Relaxed structures: amorphous Zr55La25Al20

A learned potential made each cell by melting and quenching, and DFT then relaxed it at 0 K.

A cell of the glass, with its volume free (Al20La24Zr54), relaxed in r2SCAN:
98
Lattice="13.5056 0 0 0 13.5056 0 0 0 13.5056" pbc="T T T"
Zr 1.191 10.057 0.083
La 7.944 10.71 0.105
Al 1.664 1.899 0.23
Zr 8.089 1.345 0.327
Al 12.391 7.825 0.362
Zr 3.112 12.829 0.549
Zr 11.398 5.055 0.563
Al 6.84 7.171 0.572
Zr 11.553 10.723 0.636
Zr 5.816 4.251 0.841
Zr 9.706 7.621 1.053
La 11.702 1.765 1.265
Al 3.123 5.124 1.333
Al 5.821 13.043 1.313
Zr 1.43 7.449 1.616
Al 9.693 12.883 1.879
Zr 0.598 3.772 2.123
La 4.659 10.229 2.147
Zr 3.582 2.514 2.429
Al 1.234 0.699 2.564
Zr 7.919 5.614 2.76
Zr 1.683 11.366 2.806
Zr 12.645 6.267 3.044
Zr 12.856 9.263 3.049
Zr 4.94 6.843 3.07
Zr 7.531 8.611 3.066
La 6.888 1.802 3.162
Zr 7.333 11.686 3.235
Zr 12.459 12.271 3.276
La 10.276 3.816 3.467
Zr 9.978 10.586 3.543
Al 4.077 13.229 3.474
Zr 2.208 5.422 3.982
Zr 10.152 7.63 4.103
Zr 5.507 4.315 4.293
Zr 2.507 8.597 4.267
Zr 12.675 1.511 4.41
Al 1.799 2.697 4.699
La 9.443 0.093 5.016
Al 13.184 4.3 5.245
Al 3.375 11.201 5.2
Zr 5.501 9.201 5.541
Al 0.667 10.752 5.458
Zr 1.786 0 5.615
Zr 7.244 6.592 5.574
Al 8.032 3.631 5.776
La 4.72 1.982 5.975
Zr 8.37 9.541 5.968
Zr 11.507 9.714 5.961
Zr 4.281 6.675 6.072
La 0.184 7.584 6.156
La 6.104 12.39 6.184
La 10.454 5.889 6.446
Zr 10.963 2.659 6.472
Zr 12.298 13.013 6.557
Zr 0.357 2.165 7.268
La 2.447 4.724 7.301
Zr 5.944 4.522 7.655
La 2.849 9.329 7.819
Zr 10.068 11.346 7.823
La 8.338 1.251 8.115
Al 2.876 1.57 8.349
Zr 6.369 7.679 8.27
Zr 13.174 10.752 8.377
Zr 3.557 12.43 8.52
La 13.003 5.67 8.811
La 10.058 8.405 8.953
La 6.904 11 9.035
Zr 5.637 0.912 9.204
La 8.572 4.806 9.154
La 11.53 3.09 9.393
Zr 0.695 13.392 9.403
Zr 11.137 13.477 9.436
Al 4.231 3.416 9.699
La 3.048 6.482 9.726
Al 1.463 3.174 9.951
Al 4.854 9.119 10.501
La 0.095 8.268 10.888
Zr 9.44 11.275 10.893
Zr 2.193 11.078 10.992
Al 8.186 0.375 11.122
Zr 2.999 0.841 11.194
La 5.916 5.841 11.155
Zr 12.519 11.312 11.223
Zr 7.833 8.249 11.425
Zr 6.551 2.787 11.488
Zr 10.472 6.152 11.616
Zr 13.129 1.748 11.711
Zr 9.93 2.747 11.841
La 5.53 12.204 11.788
Al 10.535 8.975 12.136
Zr 3.464 3.699 12.429
La 0.589 5.137 12.434
Zr 10.774 13.388 12.585
La 3.809 7.755 13.178
Zr 8.462 4.673 13.379
Zr 0.362 12.828 13.423
Al 4.997 1.55 13.484

A cell of the glass, with its volume free (Al20La26Zr56), relaxed in r2SCAN:
102
Lattice="13.7095 0 0 0 13.7095 0 0 0 13.7095" pbc="T T T"
La 3.156 10.917 0.129
La 3.694 1.199 0.3
Al 9.131 9.659 0.259
Al 11.7 3.143 0.567
Zr 2.704 6.793 0.564
Al 5.944 12.678 0.589
Zr 7.767 6.679 0.748
Zr 11.76 8.455 0.903
La 6.02 9.58 1.123
Al 9.191 0.038 1.189
Zr 10.576 5.687 1.271
Zr 13.655 5.81 1.37
Zr 9.068 2.914 1.676
La 0.509 11.678 1.696
Zr 12.058 0.653 1.898
Zr 10.703 11.462 2.044
Zr 6.704 1.14 2.153
Zr 0.712 8.563 2.21
Zr 0.371 2.944 2.26
Zr 4.732 6.275 2.306
Zr 3.236 3.73 2.478
Zr 6.466 4.189 2.606
Zr 7.85 11.498 2.561
Zr 9.446 8.551 3.03
Zr 4.816 12.532 3.206
Zr 1.99 0.546 3.312
La 3.814 9.272 3.494
Zr 11.192 3.403 3.556
Al 9.051 5.439 3.646
Al 12.099 9.601 3.64
Zr 1.866 6.189 3.846
Zr 12.271 6.795 3.791
Zr 9.964 0.524 4.005
Al 4.878 1.871 4.143
La 6.711 7.483 4.24
Zr 12.952 12.193 4.376
Al 13.022 1.45 4.6
Al 2.272 11.707 4.557
Zr 8.061 2.825 4.74
Zr 7.119 13.514 4.795
Zr 9.786 11.189 4.907
Zr 4.488 4.762 5.117
Zr 0.989 9.273 5.132
Zr 13.507 4.253 5.153
Zr 6.854 10.495 5.313
Zr 2.309 2.537 5.383
Zr 4.079 13.441 6.014
Al 0.247 6.831 6.22
Zr 3.383 7.422 6.232
Al 8.87 8.592 6.205
Zr 1.124 13.651 6.309
Zr 10.79 2.74 6.494
La 10.63 5.871 6.5
Zr 4.117 10.385 6.777
La 7.645 5.313 6.909
La 11.904 9.267 6.952
Zr 8.838 0.496 7.109
La 11.821 13.251 7.083
La 5.695 2.071 7.35
Zr 1.948 4.724 7.312
Al 6.431 12.411 7.411
Al 0.071 2.378 7.495
Zr 6.154 8.262 7.55
Zr 9.117 11.056 7.856
La 1.125 11.048 7.965
Zr 2.759 1.455 8.399
La 13.095 5.247 8.737
La 4.452 4.78 8.804
La 1.827 7.946 8.819
Zr 4.077 12.452 9.071
Zr 8.811 8.127 9.186
Zr 6.783 10.528 9.545
Zr 0.109 0.053 9.641
Al 12.092 11.312 9.594
La 8.292 2.729 9.699
Al 10.064 5.518 9.924
La 11.622 2.571 9.956
Zr 10.162 13.339 10
Zr 7.192 13.477 10.013
La 12.212 8.188 10.125
La 1.831 2.996 10.565
La 6.901 5.998 10.583
La 4.218 8.907 10.555
Al 4.874 1.386 10.679
Zr 9.675 10.304 10.891
Al 2.616 13.686 11.151
La 1.089 10.987 11.382
Zr 2.353 6.009 11.511
Zr 5.19 12.077 11.673
Al 7.33 8.913 11.966
La 12.615 5.128 12.119
Zr 9.906 7.294 12.3
Zr 10.115 1.321 12.544
Zr 9.047 4.284 12.639
Zr 8.226 12.165 12.706
Zr 7.156 1.35 12.806
Zr 0.697 8.296 12.785
La 11.637 11.731 12.843
La 0.122 0.959 12.981
Al 5.224 7.168 13.045
La 5.136 4.066 13.091
Al 1.839 4.025 13.576

A cell of the glass, with its volume free (Al20La24Zr54), relaxed in r2SCAN:
98
Lattice="13.4695 0 0 0 13.4695 0 0 0 13.4695" pbc="T T T"
Zr 3.625 4.515 0.111
Al 6.752 8.491 0.088
Zr 7.021 5.509 0.571
Zr 5.868 2.249 0.703
Zr 5.362 12.84 0.719
Zr 0.433 4.253 0.791
Al 8.152 0.402 0.88
La 11.085 2.087 0.886
Zr 2.022 7.177 0.957
Zr 11.209 10.144 1.426
La 2.599 1.354 1.677
Zr 10.223 5.099 1.669
Zr 9.086 7.997 1.755
Al 5.486 10.18 1.914
Zr 8.215 11.06 1.932
Zr 4.817 7.323 1.974
Zr 2.434 10.133 1.976
Zr 8.236 2.993 2.575
Al 5.434 4.475 2.593
Zr 10.39 12.919 2.669
Zr 13.251 8.423 2.926
Zr 13.451 11.907 2.863
Zr 2.458 4.994 3.008
Al 12.805 5.486 3.189
La 13.464 2.292 3.358
Al 7.858 5.801 3.356
Al 2.52 7.75 3.803
La 6.823 0.685 3.953
Zr 7.178 8.425 3.976
La 3.923 12.539 3.971
Al 10.363 1.742 4.183
Zr 9.933 10.314 4.211
Zr 4.183 2.687 4.323
Zr 10.604 7.253 4.352
Zr 4.632 9.539 4.544
Zr 10.138 4.465 4.604
Al 6.797 3.901 4.901
Zr 4.856 6.12 5.026
Zr 1.636 10.361 5.019
Zr 7.219 11.138 5.203
Zr 1.657 0.204 5.411
Zr 12.443 10.096 5.429
Zr 12.085 13.191 5.36
Al 9.307 13.12 5.577
La 0.179 6.741 5.977
La 2.232 3.828 6.129
Zr 8.86 2.625 6.401
Al 8.682 8.858 6.357
La 12.449 2.82 6.492
Zr 7.97 5.981 6.504
Al 3.061 8.196 6.486
Al 4.241 1.138 6.667
Zr 5.948 8.167 7.113
Al 11.113 8.3 7.326
Zr 5.473 3.818 7.373
Zr 10.231 11.135 7.44
La 3.879 11.306 7.413
La 7.052 0.103 7.735
Al 3.752 6.065 7.81
Zr 13.288 12.34 7.788
La 10.476 5.241 8.08
Al 7.29 10.488 8.111
Zr 10.369 0.511 8.291
La 0.554 9.367 8.484
La 0.654 5.041 8.869
La 2.195 1.251 9.016
Zr 8.871 8.277 9.155
Zr 6.279 6.18 9.343
La 8.317 3.095 9.374
Al 5.194 1.879 9.606
La 12.627 2.033 9.732
La 3.428 8.483 9.816
Zr 11.822 7.204 9.971
Zr 11.282 9.927 10.084
Zr 3.594 4.379 10.165
Zr 8.818 11.712 10.303
Zr 1.833 11.891 10.429
La 4.84 12.045 10.496
Zr 12.119 12.568 10.472
Zr 6.49 9.146 10.598
Al 10.069 1.067 11.275
Zr 7.093 0.754 11.609
Zr 5.99 3.849 11.598
La 1.404 6.629 11.573
Al 1.388 3.269 11.724
La 11.561 4.33 11.69
La 8.716 6.231 11.677
Zr 3.653 1.419 12.103
Zr 4.767 6.742 12.157
Zr 9.388 9.328 12.388
La 0.296 10.058 12.66
Zr 7.095 11.264 12.735
Zr 4.015 9.575 12.94
La 13.44 0.359 12.998
Zr 8.594 3.094 13.017
Zr 10.254 12.233 12.994
Al 2.722 12.17 13.23
La 12.046 7.198 13.436

A cell of the glass, with its volume free (Al20La26Zr56), relaxed in r2SCAN:
102
Lattice="13.6816 0 0 0 13.6816 0 0 0 13.6816" pbc="T T T"
La 2.319 12.777 0.098
Zr 5.88 0.484 0.284
La 1.132 2.077 0.368
Al 8.601 1.641 0.472
Zr 10.208 4.598 0.904
La 13.186 6.564 1.013
Al 10.102 10.855 0.95
Zr 1.567 9.969 1.215
Zr 4.295 2.978 1.342
Zr 10.46 7.94 1.444
Zr 7.264 4.021 1.537
Zr 5.228 6.127 1.68
Zr 5.001 11.639 1.793
La 7.295 9.299 1.929
Zr 10.691 13.522 1.92
Zr 7.946 12.782 2.153
La 2.059 5.643 2.411
Zr 12.571 10.092 2.447
Zr 12.633 3.291 2.53
Al 8.322 6.421 2.465
Zr 3.686 8.557 2.454
La 13.678 13.616 2.797
Zr 3.613 0.575 2.857
Zr 6.552 1.62 3.058
Zr 9.718 2.443 3.199
Al 1.686 2.707 3.781
Zr 2.881 11.415 3.923
Zr 9.996 11.363 3.898
Zr 10.495 5.223 3.989
Al 12.368 7.598 4.041
Zr 4.582 3.903 4.053
Zr 1.433 8.737 4.322
Al 7.624 4.156 4.385
Zr 5.345 9.69 4.495
Zr 5.88 12.726 4.511
Zr 6.47 6.808 4.604
Zr 0.375 5.275 4.679
Al 8.562 0.21 4.874
La 9.417 8.364 4.945
Zr 11.392 0.448 5.131
Zr 3.547 6.568 5.167
La 12.61 10.682 5.519
Zr 12.544 3.19 5.572
La 0.962 0.172 5.875
Al 6.805 2.079 5.908
La 3.954 0.928 6.132
Zr 9.658 2.739 6.355
Al 8.568 5.645 6.449
Zr 2.496 3.79 6.484
La 7.593 10.569 6.533
Zr 11.478 6.082 6.62
Al 4.445 11.42 6.564
Zr 5.695 4.76 6.696
Al 1.821 10.778 6.651
La 0.675 7.478 6.918
Zr 3.791 8.746 7.197
La 10.172 12.797 7.427
Zr 6.536 7.514 7.697
Al 12.27 1.69 7.978
Al 3.357 6.065 8.111
Zr 0.083 4.508 8.246
La 6.53 13.464 8.171
Zr 13.374 12.768 8.509
Zr 1.48 1.718 8.628
La 10.35 9.434 8.585
Zr 4.584 2.715 8.723
Al 10.968 4.054 8.729
La 7.677 3.291 8.805
Al 5.572 10.275 8.888
La 0.207 9.671 9.244
La 3.025 12.28 9.242
La 8.965 6.538 9.742
Zr 12.07 6.695 9.694
Zr 5.501 5.717 9.958
La 9.982 0.928 10.073
Zr 2.579 4.071 10.053
Zr 1.368 6.684 10.343
Zr 8.191 11.445 10.283
Zr 3.94 8.354 10.371
Al 11.527 11.73 10.707
Zr 13.122 0.855 10.996
Zr 6.913 8.744 10.958
Al 0.555 12.016 11.223
Zr 7.021 0.328 11.369
La 3.554 1.191 11.506
Zr 5.064 11.506 11.498
La 13.179 4.252 11.677
La 9.671 3.671 11.759
Al 2.31 10.146 11.859
Zr 9.875 9.467 12.042
La 6.248 3.601 12.171
Al 10.819 6.64 12.486
La 12.987 9.116 12.494
Al 5.332 6.867 12.561
Zr 9.725 13.036 12.741
La 3.079 4.781 12.956
Zr 2.455 7.588 13.209
Zr 7.418 11.178 13.176
Zr 8.094 6.786 13.315
Zr 4.63 9.431 13.404
Zr 11.589 1.758 13.632
Zr 12.57 12.331 13.55

A cell of the glass, with its volume free (Al20La24Zr54), relaxed in r2SCAN:
98
Lattice="13.5104 0 0 0 13.5104 0 0 0 13.5104" pbc="T T T"
Al 1.604 2.469 0.146
Zr 7.294 0.357 0.208
Zr 7.314 6.154 0.175
La 12.326 3.926 0.259
La 3.549 7.53 0.291
Al 11.917 9.338 0.281
La 0.523 6.887 0.603
La 4.477 1.57 0.691
Zr 10.459 6.774 0.978
Zr 1.02 10.508 1.181
La 4.212 11.377 1.18
Zr 13.141 0.472 1.299
Al 7.459 11.259 1.402
Zr 9.277 4.072 1.596
La 6.099 8.367 1.988
Al 11.828 11.431 2.066
Zr 9.571 9.451 2.168
Zr 9.402 13.096 2.548
Al 11.146 2.166 2.641
Zr 2.979 4.833 2.593
Zr 5.903 4.896 2.552
Zr 7.429 2.266 2.807
Al 8.41 6.388 2.962
Zr 1.899 8.105 3.081
Zr 12.48 8.802 3.096
Zr 6.236 13.192 3.347
La 2.733 13.33 3.313
La 1.045 2.64 3.37
Al 4.585 2.445 3.653
La 11.599 5.511 3.763
Al 11.991 0.009 3.899
Zr 7.537 10.278 4.13
Zr 0.483 11.134 4.199
La 4.274 10.177 4.281
Zr 3.944 7.011 4.772
Zr 10.738 10.899 4.758
Zr 9.37 1.7 4.875
Zr 9.699 8.085 4.924
Zr 6.716 7.222 5.169
Al 8.348 12.549 5.445
Zr 12.126 2.558 5.465
Zr 8.111 4.452 5.486
La 1.32 5.399 5.467
Zr 4.958 4.421 5.651
Zr 0.539 0.166 5.811
Zr 6.437 1.473 5.847
Al 12.46 8.415 5.888
Zr 1.824 8.806 6.075
Zr 5.586 12.025 6.417
La 3.149 1.455 6.493
Al 2.495 11.725 6.49
Zr 11.167 13.484 6.607
Al 8.714 6.751 7.139
Zr 7.807 9.623 7.098
Al 4.871 8.834 7.198
Zr 13.227 10.908 7.274
La 11.779 5.489 7.355
Al 10.224 11.131 7.643
Zr 9.817 2.531 7.73
Zr 6.018 6.147 8
Zr 2.874 6.728 8.105
Zr 8.185 13.291 8.14
Zr 6.845 3.035 8.268
Zr 10.683 8.482 8.273
La 0.097 2.471 8.381
Zr 0.235 8.053 8.484
Zr 5.196 0.429 8.802
La 3.815 3.777 8.821
Zr 2.704 9.909 8.843
Zr 9.045 4.799 9.223
Zr 5.851 11.005 9.275
La 1.546 12.752 9.582
La 11.199 13.366 9.737
Zr 8.066 7.559 9.795
Zr 8.725 10.487 9.932
Al 11.279 3.313 10.541
La 4.971 8.027 10.667
La 12.616 10.028 10.651
Zr 8.572 2.151 10.774
La 1.017 4.697 10.827
Zr 6.635 4.932 10.844
Al 7.181 13.045 10.813
Al 1.783 7.789 10.941
Zr 2.69 1.751 10.971
La 11.822 6.672 10.969
Al 5.669 2.066 11.196
Zr 4.41 12.801 11.436
Zr 13.076 1.288 11.854
Zr 2.698 10.36 11.982
Zr 9.409 5.048 12.154
Zr 6.304 10.68 12.318
La 9.083 8.753 12.503
La 9.58 12.061 12.635
La 3.986 4.652 12.66
Zr 12.71 11.934 12.799
Al 1.883 13.096 12.991
Al 7.173 3.294 13.318
Zr 10.225 1.577 13.437

A cell of the glass, with its volume free (Al20La26Zr56), relaxed in r2SCAN:
102
Lattice="13.7222 0 0 0 13.7222 0 0 0 13.7222" pbc="T T T"
Zr 5.436 1.104 0.073
La 8.682 2.29 0.099
La 9.535 8.26 0.134
La 12.397 3.395 0.347
La 12.737 6.866 0.305
Al 11.322 0.357 0.624
Al 6.475 7.686 0.551
Zr 13.718 12.317 0.563
La 6.193 4.439 0.743
Zr 10.506 11.228 0.804
Zr 2.454 0.492 1.009
Zr 4.374 9.523 0.955
Zr 5.961 12.245 1.496
La 1.592 4.769 1.825
Al 12.956 9.753 1.863
Al 3.942 2.621 2.053
Zr 0.045 1.552 2.166
Zr 7.611 10.029 2.168
Zr 10.656 5.421 2.329
Zr 1.928 7.851 2.414
Zr 8.974 13.385 2.367
Zr 2.168 10.897 2.706
Zr 6.412 1.329 2.928
Al 10.961 1.923 2.966
Zr 5.056 7.708 3.04
Zr 10.414 8.695 3.107
Zr 11.949 12.693 3.157
Zr 8.443 3.326 3.349
La 7.73 6.502 3.355
Zr 4.005 13.387 3.557
Zr 12.904 7.254 3.678
Al 5.022 10.524 3.744
Zr 12.807 4.153 3.948
Zr 1.059 13.212 4.11
Al 9.613 11.256 4.33
La 4.609 4.808 4.383
Zr 6.955 12.467 4.613
La 2.327 2.538 4.728
Al 1.474 5.915 4.913
Zr 7.545 9.287 4.965
Zr 2.951 8.529 5.124
La 13.538 10.338 5.115
Zr 9.176 0.794 5.183
Zr 12.861 1.45 5.242
Zr 10.391 6.25 5.214
Zr 10.429 3.311 5.571
Al 2.91 11.468 5.61
Zr 6.248 2.206 5.816
Al 5.54 7.348 5.918
Al 7.915 4.585 5.957
Zr 10.51 9.029 6.29
Al 4.79 13.478 6.315
La 11.564 12.611 6.589
Zr 5.468 10.667 6.696
Al 8.031 7.156 6.837
La 13.692 3.973 7.345
Zr 3.045 6.348 7.33
La 13.561 7.787 7.258
Zr 8.642 10.793 7.332
La 1.97 0.401 7.356
Al 3.561 3.586 7.428
Zr 7.342 13.405 7.609
Al 11.047 1.769 7.798
Zr 2.587 9.545 7.838
Zr 6.096 4.938 8.034
Zr 8.163 2.406 8.104
Al 0.507 11.561 8.228
La 10.035 5.114 8.423
Zr 5.177 1.665 8.672
La 5.521 8.257 8.824
Zr 11.628 10.662 9.193
La 3.964 12.067 9.208
Zr 13.025 0.44 9.389
Zr 9.817 13.211 9.416
La 9.142 8.328 9.696
Zr 2.242 2.443 9.839
Al 1.968 7.349 9.932
Zr 3.819 5.184 10.018
Al 0.624 9.611 10.027
Zr 7.293 11.289 10
La 12.276 7.327 10.493
Zr 7.751 3.762 10.571
Zr 7.141 0.693 10.786
La 0.354 4.573 10.926
La 10.765 2.3 11.007
Zr 1.018 12.158 11.232
La 4.068 9.582 11.315
La 6.709 6.643 11.35
Zr 3.594 0.433 11.503
Zr 5.186 3.013 11.462
Al 9.797 10.825 11.513
Zr 11.834 12.805 11.782
Al 5.725 12.307 12.228
Zr 12.444 9.984 12.282
Zr 0.448 1.128 12.392
La 9.678 5.355 12.62
Zr 7.307 10.054 12.817
Zr 2.729 2.971 12.989
Zr 8.553 12.959 12.968
La 3.369 6.356 13.119
La 1.379 9.122 13.107
Zr 3.175 11.861 13.536
